Relaxed structures: Fm-3m Ir(110) on Pnma SrTa2O6(100)

4 cells of Ir(110) on 1 of SrTa2O6(100), with [1-10] along [001]; the film is strained by +3.5% and −0.6% in the plane and −0.4% along its normal. The learned potential PET-MAD placed the film on the substrate, for up to three pairs of terminations. DFT then relaxed up to 6 Å on each side of the interface, with the rest of the substrate held and the rest of the film rigid, and the same atoms of each slab alone.

The interface (Ir36O48Sr8Ta16), relaxed in r2SCAN+rVV10:
108
Lattice="5.6083 0 0 0 7.6219 0 0 0 48" pbc="T T F"
O 3.246 0.171 7
O 3.256 3.652 7.004
Sr 4.843 1.908 7.393
O 1.987 5.719 8.448
Ta 2.438 3.85 8.593
Ta 2.435 7.589 8.592
O 0.524 0.361 8.973
O 2.75 1.909 8.957
O 0.526 3.454 8.972
O 3.594 4.256 10.066
O 3.592 7.184 10.065
Ta 5.375 0.009 10.73
Ta 5.375 3.795 10.73
O 0.252 5.718 10.723
O 4.867 1.907 10.901
Sr 2.585 5.718 11.93
O 1.221 0.266 12.029
O 1.223 3.549 12.028
O 4.384 4.075 12.566
O 4.384 7.357 12.566
Sr 3.018 1.905 12.735
O 0.789 5.716 13.729
O 5.426 1.905 13.917
Ta 0.212 3.841 13.868
Ta 0.212 7.592 13.868
O 2.023 0.383 14.641
O 2.023 3.428 14.641
O 4.827 4.194 15.461
O 4.827 7.239 15.461
Ta 3.016 0.03 16.234
Ta 3.016 3.781 16.234
O 2.621 5.716 16.186
O 3.594 1.905 16.373
Sr 0.214 5.716 17.367
O 1.58 0.264 17.537
O 1.58 3.547 17.537
O 4.028 4.075 18.068
O 4.028 7.357 18.068
Sr 5.394 1.905 18.238
O 2.015 5.716 19.232
O 2.987 1.905 19.419
Ta 2.592 3.841 19.37
Ta 2.592 7.592 19.37
O 0.781 0.383 20.143
O 0.781 3.428 20.143
O 3.586 4.194 20.964
O 3.586 7.239 20.964
Ta 5.396 0.03 21.737
Ta 5.396 3.781 21.737
O 0.183 5.716 21.688
O 4.819 1.905 21.875
Sr 2.59 5.716 22.869
O 1.224 0.264 23.039
O 1.224 3.547 23.039
O 4.38 4.08 23.571
O 4.38 7.352 23.571
Sr 3.009 1.905 23.728
O 0.778 5.716 24.8
O 5.457 1.905 24.876
Ta 0.187 3.833 24.878
Ta 0.187 7.597 24.878
O 2.053 0.349 25.641
O 2.054 3.461 25.639
O 4.791 4.097 26.448
O 4.791 7.335 26.448
Ta 2.941 0.092 27.277
Ta 2.941 3.719 27.275
O 2.903 5.716 27.446
O 3.53 1.905 27.571
Sr 0.133 5.715 28.08
O 1.418 0.202 28.357
O 1.418 3.607 28.355
Ir 4.177 0.008 30.342
Ir 1.397 3.773 30.35
Ir 4.179 3.786 30.342
Ir 1.398 0.02 30.35
Ir 2.812 1.897 31.629
Ir 5.563 1.897 31.587
Ir 2.791 5.708 31.562
Ir 5.58 5.708 31.554
Ir 1.378 3.804 32.957
Ir 4.186 3.803 32.995
Ir 1.378 7.612 32.957
Ir 4.186 7.613 32.996
Ir 2.773 1.897 34.328
Ir 5.598 1.897 34.326
Ir 2.775 5.708 34.312
Ir 5.596 5.708 34.316
Ir 1.381 3.803 35.673
Ir 4.185 3.803 35.673
Ir 1.381 7.614 35.673
Ir 4.185 7.614 35.673
Ir 2.783 1.897 36.987
Ir 5.587 1.897 36.987
Ir 2.783 5.707 36.987
Ir 5.587 5.707 36.987
Ir 1.383 3.802 38.358
Ir 4.187 3.802 38.358
Ir 1.383 7.613 38.358
Ir 4.187 7.613 38.358
Ir 2.786 1.897 39.756
Ir 5.59 1.897 39.756
Ir 2.786 5.708 39.756
Ir 5.59 5.708 39.756
Ir 1.384 3.802 40.937
Ir 4.188 3.802 40.937
Ir 1.384 7.613 40.937
Ir 4.188 7.613 40.937

The strained slab of Fm-3m Ir(110) alone (Ir36), relaxed in r2SCAN+rVV10:
36
Lattice="5.6083 0 0 0 7.6219 0 0 0 24" pbc="T T F"
Ir 1.38 3.799 6.746
Ir 4.184 3.799 6.746
Ir 1.38 7.61 6.746
Ir 4.184 7.61 6.746
Ir 2.782 1.893 7.929
Ir 5.586 1.893 7.929
Ir 2.782 5.704 7.929
Ir 5.586 5.704 7.929
Ir 1.379 3.799 9.321
Ir 4.183 3.799 9.321
Ir 1.379 7.61 9.321
Ir 4.183 7.61 9.321
Ir 2.781 1.893 10.667
Ir 5.586 1.893 10.667
Ir 2.781 5.704 10.667
Ir 5.586 5.704 10.667
Ir 1.379 3.799 12.006
Ir 4.183 3.799 12.006
Ir 1.379 7.61 12.006
Ir 4.183 7.61 12.006
Ir 2.781 1.893 13.319
Ir 5.585 1.893 13.319
Ir 2.781 5.704 13.319
Ir 5.585 5.704 13.319
Ir 1.381 3.798 14.691
Ir 4.185 3.798 14.691
Ir 1.381 7.609 14.691
Ir 4.185 7.609 14.691
Ir 2.784 1.893 16.089
Ir 5.588 1.893 16.089
Ir 2.784 5.704 16.089
Ir 5.588 5.704 16.089
Ir 1.382 3.798 17.27
Ir 4.186 3.798 17.27
Ir 1.382 7.609 17.27
Ir 4.186 7.609 17.27
